Relaxed structures from a DFT study of these cases:
- an O vacancy with added S near the interface of amorphous HfO2 on amorphous In3GaZn2O8
- an O vacancy near the interface of amorphous HfO2 on amorphous In3GaZn2O8

They can include metastable forms and reference structures, such as a clean host or a free molecule. Learned potentials proposed many of the starting structures, and made any amorphous part.

A periodic cell (Ga10Hf40In30O159SZn20, charge +4), relaxed in r2SCAN:
260
Lattice="11 0 0 0 11 0 0 0 26.6804" pbc="T T T"
O 4.39 5.728 0.342
In 1.753 9.247 0.298
O 5.12 10.977 0.511
O 3.502 8.246 0.742
Ga 0.841 4.077 0.751
In 9.634 1.821 0.947
O 10.521 5.383 0.901
Zn 5.091 1.849 1.075
O 0.435 7.763 1.136
O 7.018 5.276 1.419
Zn 6.925 7.367 1.433
O 7.455 9.651 1.491
O 8.874 7.329 1.575
In 9.647 9.377 1.803
O 0.591 2.602 1.905
O 0.732 10.184 1.941
In 1.884 0.94 2.024
O 1.956 5.03 2
In 4.882 9.488 1.972
In 3.68 6.486 2.118
Zn 7.247 0.391 2.307
In 8.9 5.251 2.318
O 3.585 2.144 2.401
Ga 0.763 6.444 2.422
O 9.269 0.395 2.474
O 6.423 2.241 2.508
Zn 5.934 4.096 2.454
O 9.155 3.188 2.733
O 5.414 7.591 2.773
O 3.16 10.396 2.961
Zn 3.037 3.774 3.285
O 2.149 7.302 3.336
O 4.608 4.998 3.48
O 5.812 10.676 3.56
O 10.539 5.873 3.669
Zn 4.301 0.872 3.794
In 1.598 9.219 3.751
Zn 7.786 2.408 3.913
In 0 3.395 3.938
O 10.309 9.062 3.909
O 0.738 1.271 4.23
O 7.924 5.619 4.218
In 10.008 0.111 4.494
In 5.797 6.559 4.639
In 9.274 7.355 4.664
O 1.871 3.839 4.819
O 8.056 0.654 4.901
O 7.314 8.051 4.955
In 6.676 9.914 5.317
O 3.58 1.367 5.465
O 7.056 3.071 5.605
O 9.793 3.61 5.615
Ga 8.103 4.621 5.807
O 3.896 6.878 5.758
O 1.919 9.212 5.825
In 1.602 1.302 6.173
In 2.62 5.243 6.155
O 6.329 5.444 6.308
O 4.806 9.693 6.422
O 10.755 0.059 6.505
O 9.943 7.921 6.559
Ga 3.429 8.434 6.595
Zn 5.488 3.557 6.761
Ga 4.321 0.432 6.868
In 7.68 1.439 6.851
Zn 0.342 9.185 6.953
O 7.514 10.377 7.198
O 5.64 1.571 7.428
O 3.803 4.141 7.426
O 8.826 5.269 7.442
O 1.015 5.507 7.423
In 10.574 3.953 7.612
O 2.785 0.401 7.869
O 0.863 2.281 7.924
Ga 9.18 7.012 7.908
O 9.077 2.3 8.062
Zn 6.403 6.056 8.07
O 2.972 8.087 8.413
In 10.345 0.581 8.516
O 6.353 4.11 8.75
O 7.567 7.506 8.727
Zn 1.433 6.659 8.916
O 0.554 9.734 8.89
In 7.018 9.571 9.003
Zn 2.21 2.029 9.296
O 10.427 6.956 9.285
Zn 5.512 1.334 9.405
In 4.348 4.463 9.429
In 2.709 9.948 9.429
O 9.049 9.974 9.639
O 5.071 10.407 9.594
In 8.014 3.38 9.686
O 5.293 6.452 9.696
O 4.063 2.472 9.893
O 9.983 4.175 9.865
O 7.325 1.42 9.975
O 2.687 5.583 10.144
Ga 10.525 8.728 10.198
O 10.358 1.192 10.495
O 2.348 0.533 10.703
In 3.677 7.366 10.656
Ga 9.76 5.849 10.795
O 1.371 7.817 10.759
In 6.926 7.027 10.953
In 8.546 0.331 11.224
O 1.676 2.99 11.151
O 6.719 9.1 11.181
O 7.946 5.202 11.276
O 9.113 7.582 11.269
O 3.553 9.218 11.532
Zn 0.749 0.261 11.65
In 10.681 2.961 11.609
Ga 5.201 10.141 11.581
In 3.638 1.944 11.901
In 2.009 4.837 12.005
O 10.77 9.603 11.951
O 8.663 2.434 12.183
O 10.792 5.167 12.233
O 5.503 0.909 12.255
O 3.945 4.044 12.254
O 5.058 6.829 12.43
In 1.316 8.329 12.769
O 0 1.317 13.095
In 9.054 8.622 13.058
O 8.277 10.601 13.153
Ga 4.713 5.25 13.344
Zn 7.89 5.191 13.262
O 2.129 6.418 13.475
O 2.818 0.97 13.586
S 8.177 2.81 13.653
O 5.324 9.875 13.656
O 7.579 7.262 13.774
O 10.634 7.557 13.914
Zn 5.757 8.002 13.875
O 1.084 3.796 14.043
O 6.243 4.553 13.996
Hf 6.363 0.56 14.278
Hf 0.18 5.639 14.343
Zn 3.514 10.261 14.351
Zn 9.716 0.464 14.456
Hf 1.364 1.847 14.547
O 2.187 8.829 14.628
O 9.403 2.619 14.658
O 5.151 2.017 15.141
O 4.029 5.343 15.112
O 9.323 5.317 15.13
Hf 3.012 7.073 15.441
O 0.385 0.21 15.512
O 8.053 0.437 15.477
Zn 7.947 6.704 15.609
O 4.828 8.026 15.625
Hf 5.607 4.007 15.885
O 1.242 6.113 16.028
O 2.415 2.303 16.21
O 5.783 10.823 16.181
O 3.062 10.708 16.26
O 7.3 2.899 16.49
O 6.609 5.601 16.547
Hf 9.162 3.758 16.566
Hf 1.296 9.873 16.721
Hf 4.262 1.21 16.879
O 7.641 8.064 16.943
Hf 5.752 8.99 17.18
O 0.084 3.906 17.326
O 2.514 7.972 17.334
Hf 7.7 0.936 17.356
O 4.405 3.49 17.425
O 10.742 8.332 17.357
O 9.428 10.773 17.739
Hf 2.034 3.328 17.866
O 8.724 4.965 18.004
Hf 0.873 6.734 17.954
O 9.223 2.206 18.113
O 5.856 1.312 18.324
Hf 8.984 8.872 18.364
Hf 6.982 6.1 18.467
O 5.334 7.47 18.484
O 4.479 9.959 18.522
O 7.169 10.067 18.508
O 1.245 10.747 18.487
O 3.285 1.841 18.685
O 2.131 5.168 18.753
O 0.851 2.232 19.139
Hf 10.455 0.632 19.274
Hf 10.127 3.765 19.419
O 5.986 4.78 19.376
Hf 5.16 3 19.5
O 10.714 5.902 19.483
O 8.329 7.276 19.513
Hf 3.676 8.243 19.508
O 1.533 7.734 19.73
O 10.043 9.503 19.982
Hf 5.886 10.78 20.068
Hf 2.457 0.742 20.184
O 6.792 2.393 20.483
O 8.64 4.556 20.552
O 9.764 2.046 20.65
Hf 1.556 5.765 20.748
O 3.633 6.59 20.694
O 4.471 1.085 20.759
O 2.669 9.768 20.772
O 5.047 9.095 20.931
O 0.561 0.24 21.04
O 0.422 4.048 21.075
O 4.23 3.72 21.162
Hf 9.301 6.355 21.156
Hf 0.668 9.117 21.26
O 7.343 10.639 21.372
O 2.239 1.977 21.785
O 0.131 6.999 21.849
Hf 7.544 3.46 21.944
O 8.059 7.609 22.108
Hf 0.222 2.163 22.159
Hf 4.437 5.514 22.275
O 6.445 5.181 22.368
O 2.278 5.636 22.601
Hf 4.138 2.184 22.701
Hf 3.891 9.159 22.674
Hf 8.2 9.526 22.696
O 1.961 8.579 22.848
O 10.227 9.397 22.807
O 8.902 5.319 22.996
O 4.177 0.064 23.137
O 6.223 2.367 23.201
O 8.976 2.591 23.22
O 4.804 7.381 23.28
O 0.571 0.694 23.739
O 4.074 4.069 23.659
O 0.471 3.279 23.836
Hf 7.299 6.564 23.811
Hf 1.388 6.883 23.902
O 8.632 10.914 24.249
O 7.274 8.628 24.28
O 3.226 1.859 24.593
Hf 9.744 4.227 24.555
Hf 7.542 1.693 24.651
Hf 10.513 10.244 24.733
O 6.146 0.195 24.906
O 10.961 5.909 24.912
O 3.776 9.204 24.873
O 5.79 5.803 24.995
O 2.829 6.314 25.102
Hf 4.142 0.135 25.291
Hf 1.186 1.894 25.293
O 0.607 8.503 25.265
O 8.034 3.514 25.416
O 8.472 6.207 25.444
Hf 3.867 4.304 25.634
Hf 4.531 7.38 25.619
Hf 7.285 9.905 26.104
O 10.871 0.545 26.23
O 10.593 3.111 26.191
O 9.294 9.139 26.218
O 2.17 3.511 26.295
Zn 6.762 4.649 26.304
O 5.308 3.129 26.353
Hf 10.054 7.113 26.371
O 2.409 0.305 26.529
O 7.947 0.969 26.616
O 6.068 8.286 26.59

A periodic cell (Ga10Hf40In30O159SZn20, charge +4), relaxed in r2SCAN:
260
Lattice="11 0 0 0 11 0 0 0 26.6804" pbc="T T T"
In 1.74 9.25 0.3
O 4.371 5.725 0.355
O 5.094 10.984 0.523
O 3.488 8.245 0.749
Ga 0.839 4.078 0.751
In 9.625 1.826 0.949
O 10.515 5.384 0.915
Zn 5.064 1.86 1.072
O 0.424 7.765 1.138
O 6.991 5.283 1.429
Zn 6.914 7.378 1.443
O 7.447 9.64 1.489
O 8.865 7.329 1.592
In 9.636 9.382 1.808
O 0.567 2.608 1.903
O 0.719 10.187 1.94
In 1.863 0.944 2.039
O 1.936 5.018 2.031
In 4.861 9.489 1.979
In 3.661 6.482 2.13
Zn 7.231 0.402 2.266
In 8.877 5.251 2.317
O 3.555 2.163 2.389
Ga 0.74 6.444 2.424
O 9.248 0.4 2.479
O 6.379 2.24 2.536
Zn 5.915 4.102 2.467
O 9.119 3.187 2.733
O 5.395 7.591 2.78
O 3.148 10.405 2.968
Zn 3.015 3.769 3.326
O 2.127 7.303 3.337
O 4.583 4.995 3.499
O 5.815 10.678 3.546
O 10.52 5.864 3.677
Zn 4.322 0.897 3.757
In 1.585 9.223 3.754
Zn 7.759 2.392 3.933
In 10.972 3.412 3.919
O 10.296 9.07 3.909
O 0.718 1.281 4.198
O 7.891 5.625 4.209
In 9.992 0.12 4.5
In 5.778 6.562 4.65
In 9.257 7.36 4.664
O 8.046 0.66 4.933
O 1.842 3.797 4.879
O 7.296 8.051 4.965
In 6.668 9.922 5.308
O 3.572 1.413 5.41
O 7.053 3.067 5.636
O 9.772 3.613 5.599
Ga 8.069 4.632 5.795
O 3.878 6.87 5.765
O 1.9 9.188 5.826
In 1.589 1.423 6.123
In 2.614 5.24 6.19
O 6.294 5.442 6.326
O 4.774 9.699 6.384
O 10.762 0.122 6.502
O 9.92 7.979 6.543
Ga 3.413 8.429 6.59
Ga 4.292 0.443 6.796
Zn 5.469 3.559 6.781
In 7.676 1.432 6.904
Zn 0.321 9.236 6.937
O 7.486 10.366 7.197
O 5.608 1.568 7.388
O 8.819 5.342 7.374
O 1.012 5.55 7.443
O 3.782 4.136 7.474
In 10.549 4.014 7.564
O 2.755 0.448 7.797
O 0.858 2.35 7.923
Ga 9.157 7.075 7.893
O 9.103 2.322 8.088
Zn 6.435 6.064 8.091
O 2.975 8.092 8.428
In 10.396 0.621 8.535
O 6.354 4.114 8.764
O 7.564 7.533 8.754
O 0.555 9.776 8.874
Zn 1.399 6.697 8.956
In 6.998 9.605 9.01
Zn 2.298 2.05 9.177
O 10.393 7.02 9.27
Zn 5.45 1.318 9.362
In 2.687 9.986 9.364
In 4.351 4.494 9.477
O 9.072 10.01 9.64
O 4.96 10.406 9.562
In 7.972 3.34 9.697
O 5.332 6.438 9.73
O 7.304 1.29 9.774
O 9.916 4.302 9.753
O 4.071 2.497 9.883
O 2.683 5.654 10.192
Ga 10.536 8.802 10.242
O 2.35 0.582 10.612
O 10.432 1.182 10.572
In 3.726 7.411 10.61
Ga 9.773 5.986 10.791
O 1.248 7.889 10.773
In 6.963 7.074 11.039
O 1.731 3.052 11.141
O 6.599 9.114 11.101
In 8.513 0.353 11.186
In 10.72 3.121 11.268
O 8.025 5.289 11.327
O 9.16 7.726 11.322
O 3.47 9.208 11.55
Ga 5.107 10.163 11.539
Zn 0.867 0.347 11.763
In 3.557 1.96 11.893
O 8.351 2.483 11.877
In 2.11 4.858 12.083
O 10.802 9.775 12.07
O 5.372 0.911 12.242
O 4.065 4.053 12.174
O 10.816 5.216 12.175
O 5.155 6.836 12.428
In 1.348 8.402 12.78
O 7.974 10.601 13.029
O 10.357 1.988 13.14
In 9.09 8.788 13.134
Zn 8.212 4.917 13.245
Ga 5.008 5.177 13.223
O 2.261 0.937 13.362
S 8.842 2.541 13.408
O 2.156 6.471 13.456
O 5.154 9.907 13.675
O 7.587 7.462 13.79
O 6.508 4.361 13.88
O 10.654 7.618 13.928
Zn 5.743 8.074 13.875
O 1.194 3.911 13.989
Hf 6.363 0.448 14.218
Hf 0.213 5.721 14.298
Zn 3.304 10.431 14.262
O 2.3 8.767 14.646
Hf 1.077 2.041 14.691
O 5.142 1.987 15.049
O 4.228 5.314 14.951
O 9.347 5.255 15.058
O 0.588 10.885 15.344
Hf 3.104 7.008 15.387
O 8.007 0.299 15.503
Zn 7.905 6.713 15.508
Zn 9.835 0.321 15.603
O 10.324 2.303 15.684
O 4.896 7.974 15.654
Hf 5.684 3.952 15.782
O 1.321 6.067 15.977
O 2.357 2.359 16.164
O 3.116 10.743 16.23
O 5.782 10.833 16.192
O 7.385 2.82 16.373
O 6.721 5.512 16.49
Hf 9.193 3.747 16.554
Hf 1.467 9.725 16.74
Hf 4.294 1.245 16.836
O 7.655 8.011 16.961
Hf 5.779 8.982 17.184
O 4.494 3.454 17.331
O 2.557 7.891 17.316
Hf 7.66 0.951 17.382
O 10.772 8.228 17.376
O 0.124 4.202 17.517
O 9.492 10.761 17.623
Hf 2.019 3.351 17.878
Hf 0.864 6.574 17.941
O 8.729 4.879 18.098
O 9.168 2.188 18.216
O 5.855 1.318 18.319
Hf 9.032 8.828 18.341
Hf 7.035 6.078 18.42
O 5.362 7.448 18.473
O 4.492 9.925 18.528
O 7.22 10.082 18.507
O 1.281 10.711 18.459
O 3.296 1.873 18.659
O 2.239 5.16 18.795
O 0.832 2.212 19.065
Hf 10.472 0.625 19.258
O 5.989 4.791 19.333
Hf 5.173 3.017 19.493
Hf 10.104 3.762 19.454
O 8.363 7.262 19.497
Hf 3.694 8.187 19.499
O 10.725 5.899 19.558
O 1.543 7.694 19.713
O 10.047 9.529 19.947
Hf 2.49 0.7 20.136
Hf 5.889 10.743 20.072
O 6.791 2.416 20.484
O 8.661 4.549 20.637
O 4.487 1.062 20.736
O 9.81 2.003 20.683
O 3.651 6.587 20.734
Hf 1.568 5.754 20.771
O 2.693 9.731 20.751
O 5.069 9.068 20.933
O 0.607 0.217 21.003
O 0.475 4.011 21.07
O 4.258 3.717 21.171
Hf 9.303 6.364 21.188
Hf 0.69 9.098 21.235
O 7.34 10.654 21.381
O 2.268 1.948 21.739
O 0.138 7 21.884
Hf 7.518 3.461 21.971
Hf 0.271 2.14 22.148
O 8.037 7.621 22.104
Hf 4.437 5.506 22.311
O 6.443 5.184 22.39
O 2.277 5.635 22.625
Hf 4.139 2.163 22.695
Hf 3.898 9.144 22.667
Hf 8.201 9.536 22.695
O 1.96 8.581 22.84
O 10.226 9.412 22.782
O 8.9 5.359 23.044
O 4.19 0.047 23.13
O 6.207 2.354 23.219
O 8.941 2.605 23.244
O 4.821 7.383 23.299
O 0.593 0.679 23.735
O 4.058 4.045 23.666
O 0.464 3.263 23.833
Hf 7.285 6.579 23.828
Hf 1.37 6.892 23.909
O 7.285 8.637 24.286
O 8.628 10.921 24.256
O 3.215 1.836 24.58
Hf 9.741 4.211 24.557
Hf 7.528 1.696 24.673
Hf 10.512 10.245 24.722
O 6.139 0.186 24.92
O 10.946 5.909 24.923
O 3.759 9.197 24.874
O 5.768 5.791 25.001
O 2.817 6.312 25.106
Hf 4.134 0.123 25.293
Hf 1.185 1.886 25.298
O 0.601 8.505 25.261
O 8.041 3.509 25.451
O 8.436 6.227 25.483
Hf 3.868 4.303 25.64
Hf 4.512 7.377 25.631
Hf 7.285 9.893 26.102
O 10.855 0.548 26.22
O 10.597 3.113 26.194
O 9.295 9.14 26.222
O 5.31 3.122 26.343
O 2.172 3.504 26.301
Zn 6.764 4.661 26.31
Hf 10.039 7.111 26.377
O 2.395 0.304 26.529
O 7.929 0.964 26.64
O 6.06 8.282 26.584

A periodic cell (Ga10Hf40In30O159SZn20, charge +3, net moment 1 μB), relaxed in r2SCAN:
260
Lattice="11 0 0 0 11 0 0 0 26.6804" pbc="T T T"
O 4.386 5.735 0.348
In 1.746 9.254 0.297
O 5.109 10.987 0.514
Ga 0.845 4.079 0.75
O 3.494 8.252 0.739
In 9.636 1.828 0.946
O 10.521 5.388 0.911
Zn 5.07 1.859 1.074
O 0.43 7.769 1.135
O 7.008 5.285 1.423
Zn 6.918 7.377 1.442
O 7.452 9.649 1.491
O 8.869 7.331 1.588
In 9.639 9.382 1.804
O 0.582 2.61 1.909
O 0.72 10.19 1.938
In 1.872 0.945 2.023
O 1.95 5.03 2.009
In 4.868 9.491 1.966
In 3.668 6.491 2.119
Zn 7.236 0.404 2.276
In 8.889 5.249 2.319
O 3.568 2.154 2.401
Zn 5.925 4.102 2.449
Ga 0.748 6.444 2.42
O 9.257 0.401 2.474
O 6.407 2.246 2.512
O 9.138 3.186 2.737
O 5.399 7.596 2.779
O 3.144 10.399 2.959
Zn 3.023 3.778 3.306
O 2.135 7.309 3.326
O 4.597 4.997 3.479
O 5.799 10.684 3.54
O 10.525 5.871 3.672
Zn 4.289 0.877 3.787
In 1.58 9.222 3.751
Zn 7.766 2.399 3.926
In 10.982 3.4 3.944
O 10.291 9.062 3.908
O 0.71 1.276 4.227
O 7.898 5.606 4.218
In 9.982 0.112 4.497
In 5.771 6.545 4.651
In 9.25 7.349 4.66
O 1.855 3.834 4.84
O 8.029 0.646 4.907
O 7.287 8.038 4.947
In 6.642 9.903 5.294
O 3.543 1.371 5.446
O 7.033 3.052 5.623
O 9.772 3.613 5.616
Ga 8.072 4.609 5.808
O 3.869 6.856 5.765
O 1.889 9.179 5.824
In 1.566 1.329 6.171
In 2.604 5.221 6.206
O 6.295 5.421 6.321
O 4.763 9.683 6.385
O 10.729 0.062 6.501
O 9.907 7.924 6.551
Ga 3.402 8.414 6.598
Ga 4.267 0.415 6.844
Zn 5.46 3.536 6.79
In 7.634 1.405 6.874
Zn 0.309 9.183 6.943
O 7.47 10.341 7.176
O 5.587 1.546 7.416
O 8.789 5.287 7.422
O 0.985 5.504 7.444
O 3.792 4.138 7.482
In 10.525 3.964 7.624
O 2.729 0.397 7.839
O 0.824 2.294 7.922
Ga 9.13 7.031 7.904
O 9.056 2.284 8.048
Zn 6.4 6.012 8.094
O 2.956 8.078 8.422
In 10.331 0.567 8.525
O 7.524 7.513 8.729
O 6.341 4.06 8.79
Zn 1.381 6.653 8.947
O 0.524 9.724 8.867
In 6.97 9.6 8.999
Zn 2.148 2.036 9.31
O 10.366 6.943 9.28
Zn 5.416 1.279 9.402
In 2.64 9.957 9.416
In 4.34 4.426 9.507
O 9.046 9.937 9.617
O 4.937 10.356 9.575
In 7.976 3.255 9.692
O 5.296 6.406 9.709
O 7.279 1.216 9.791
O 9.903 4.176 9.848
O 4.003 2.43 9.897
O 2.669 5.6 10.153
Ga 10.519 8.728 10.226
O 10.305 1.197 10.502
In 3.684 7.373 10.593
O 2.257 0.522 10.702
O 1.286 7.83 10.732
Ga 9.723 5.875 10.788
In 6.931 7.058 10.963
O 1.629 3.012 11.119
O 6.637 9.116 11.12
In 8.502 0.277 11.186
O 7.951 5.26 11.336
O 9.125 7.638 11.307
In 10.612 3.007 11.575
O 3.466 9.169 11.561
Ga 5.112 10.122 11.571
Zn 0.71 0.358 11.781
In 3.546 1.921 11.922
O 8.425 2.478 11.905
In 2.045 4.824 12.021
O 10.789 9.657 11.992
O 4.033 4.051 12.136
O 5.414 0.889 12.205
O 10.757 5.173 12.214
O 5.133 6.843 12.416
In 1.391 8.389 12.745
O 10.829 1.498 13.109
In 9.115 8.699 13.109
O 8.132 10.586 13.087
Ga 4.842 5.217 13.251
Zn 8.043 5.296 13.3
S 7.947 2.675 13.428
O 2.167 6.46 13.42
O 2.617 0.974 13.552
O 5.248 9.876 13.638
O 7.626 7.343 13.818
O 1.254 3.906 13.927
O 6.394 4.538 13.94
O 10.693 7.589 13.91
Zn 5.778 8.03 13.878
Hf 6.371 0.511 14.217
Hf 0.233 5.688 14.289
Zn 3.427 10.374 14.327
Zn 9.762 0.688 14.637
O 2.275 8.793 14.644
Hf 1.206 2.015 14.656
O 4.143 5.322 15.005
O 9.334 5.276 15.018
O 5.164 2.018 15.102
O 8.075 0.423 15.436
Hf 3.085 7.054 15.418
O 0.465 10.965 15.374
O 10.415 2.447 15.556
Zn 7.969 6.711 15.619
O 4.899 7.993 15.642
Hf 5.664 3.994 15.843
O 1.308 6.085 15.972
O 2.436 2.371 16.219
O 5.825 10.826 16.164
O 7.415 2.886 16.327
O 3.107 10.723 16.277
Hf 9.251 3.736 16.501
O 6.659 5.577 16.534
Hf 1.35 9.81 16.685
Hf 4.297 1.232 16.851
O 7.679 8.05 16.965
Hf 5.793 8.995 17.186
Hf 7.749 0.946 17.327
O 2.561 7.889 17.331
O 4.5 3.507 17.4
O 10.778 8.256 17.373
O 0.167 4.238 17.529
O 9.466 10.778 17.707
Hf 2.06 3.375 17.895
Hf 0.878 6.599 17.932
O 8.76 4.939 18.039
O 9.216 2.238 18.162
O 5.911 1.343 18.287
Hf 9.046 8.865 18.354
Hf 7.055 6.079 18.46
O 5.372 7.467 18.481
O 4.509 9.957 18.524
O 7.211 10.084 18.495
O 1.271 10.748 18.46
O 3.33 1.878 18.677
O 2.257 5.2 18.811
O 0.863 2.247 19.085
Hf 10.49 0.653 19.242
Hf 10.12 3.801 19.421
O 6.026 4.789 19.389
Hf 5.199 3.009 19.49
O 8.363 7.29 19.521
Hf 3.693 8.215 19.474
O 10.735 5.933 19.562
O 1.547 7.721 19.725
O 10.07 9.519 19.976
Hf 2.496 0.719 20.136
Hf 5.92 10.773 20.054
O 6.817 2.394 20.488
O 8.658 4.581 20.603
O 4.506 1.081 20.738
O 9.811 2.043 20.664
O 3.664 6.63 20.741
O 2.705 9.754 20.749
Hf 1.579 5.783 20.765
O 5.086 9.1 20.923
O 0.61 0.244 21.008
O 0.473 4.044 21.071
O 4.273 3.726 21.167
Hf 9.322 6.382 21.178
Hf 0.703 9.118 21.233
O 7.366 10.657 21.374
O 2.279 1.969 21.743
Hf 7.546 3.467 21.949
O 0.153 7.015 21.9
Hf 0.276 2.168 22.126
O 8.053 7.627 22.115
Hf 4.454 5.513 22.289
O 6.46 5.187 22.39
O 2.298 5.646 22.62
Hf 3.922 9.152 22.647
Hf 4.154 2.176 22.686
Hf 8.216 9.542 22.693
O 1.985 8.593 22.841
O 10.24 9.418 22.794
O 8.915 5.358 23.031
O 4.199 0.057 23.125
O 6.226 2.368 23.211
O 8.959 2.611 23.236
O 4.846 7.389 23.295
O 0.595 0.694 23.731
O 4.076 4.059 23.662
O 0.473 3.277 23.829
Hf 7.296 6.583 23.819
Hf 1.385 6.904 23.896
O 7.294 8.646 24.289
O 8.64 10.929 24.255
O 3.226 1.847 24.577
Hf 9.752 4.226 24.551
Hf 7.543 1.705 24.66
Hf 10.524 10.256 24.718
O 6.151 0.2 24.914
O 10.963 5.919 24.92
O 3.783 9.205 24.866
O 5.786 5.799 25.002
O 2.831 6.323 25.102
Hf 4.145 0.131 25.282
Hf 1.194 1.899 25.284
O 0.611 8.515 25.26
O 8.053 3.515 25.444
O 8.454 6.228 25.471
Hf 3.875 4.315 25.633
Hf 4.529 7.385 25.616
Hf 7.292 9.905 26.099
O 10.872 0.558 26.22
O 10.606 3.12 26.193
O 9.303 9.147 26.223
O 2.181 3.512 26.297
Zn 6.772 4.661 26.304
O 5.311 3.135 26.354
Hf 10.05 7.117 26.372
O 2.409 0.307 26.528
O 7.944 0.97 26.63
O 6.067 8.292 26.589
